Relaxed structures from a DFT study of these cases:
- Ca4Hf3O10 (P21/c)
- Ruddlesden-Popper Ca4Hf3O10; stress-free
- perovskite CaHfO3; stress-free
- rock-salt CaO; stress-free

They can include metastable forms, forms that only their symmetry keeps from distorting, and reference structures, such as a clean host or a free molecule. Many lattices were held, and may come from another functional. Learned potentials proposed many of the starting structures, and made any amorphous part.

A crystal, started in the Ruddlesden–Popper n = 3 structure (Ca4Hf3O10), relaxed in PBEsol with the lattice free:
{"group": "P2_1/c", "cell": {"a": 14.133, "b": 5.565, "c": 5.737, "beta": 100.91}, "sites": [["Ca", "4e", 0.0839, 0.0094, 0.2515], ["Ca", "4e", 0.3581, 0.0117, 0.4846], ["Hf", "2b", 0.5, 0, 0], ["Hf", "4e", 0.2132, 0.5012, 0.3648], ["O", "4e", 0.0718, 0.0976, 0.8416], ["O", "4e", 0.1832, 0.698, 0.0538], ["O", "4e", 0.2445, 0.1955, 0.1843], ["O", "4e", 0.3575, 0.6061, 0.3934], ["O", "4e", 0.4679, 0.1989, 0.2838]]}

A crystal, started in the Ruddlesden–Popper n = 3 structure (Ca4Hf3O10), relaxed in r2SCAN+rVV10 with the lattice free:
{"group": "P2_1/c", "cell": {"a": 14.159, "b": 5.569, "c": 5.734, "beta": 100.9}, "sites": [["Ca", "4e", 0.084, 0.0088, 0.2527], ["Ca", "4e", 0.3582, 0.0114, 0.4843], ["Hf", "2b", 0.5, 0, 0], ["Hf", "4e", 0.2136, 0.5012, 0.365], ["O", "4e", 0.072, 0.0953, 0.8389], ["O", "4e", 0.1844, 0.6981, 0.0541], ["O", "4e", 0.2444, 0.1961, 0.1831], ["O", "4e", 0.3576, 0.6046, 0.3945], ["O", "4e", 0.4685, 0.1986, 0.2843]]}

A crystal, started in the Ruddlesden–Popper n = 3 structure (Ca4Hf3O10), relaxed in LDA with the lattice free:
{"group": "P2_1/c", "cell": {"a": 13.985, "b": 5.507, "c": 5.692, "beta": 100.86}, "sites": [["Ca", "4e", 0.0837, 0.008, 0.2507], ["Ca", "4e", 0.3579, 0.0129, 0.4874], ["Hf", "2b", 0.5, 0, 0], ["Hf", "4e", 0.2132, 0.5011, 0.3657], ["O", "4e", 0.0715, 0.1005, 0.8444], ["O", "4e", 0.1822, 0.6973, 0.0538], ["O", "4e", 0.2454, 0.1945, 0.1861], ["O", "4e", 0.3574, 0.6094, 0.3919], ["O", "4e", 0.4668, 0.198, 0.2841]]}
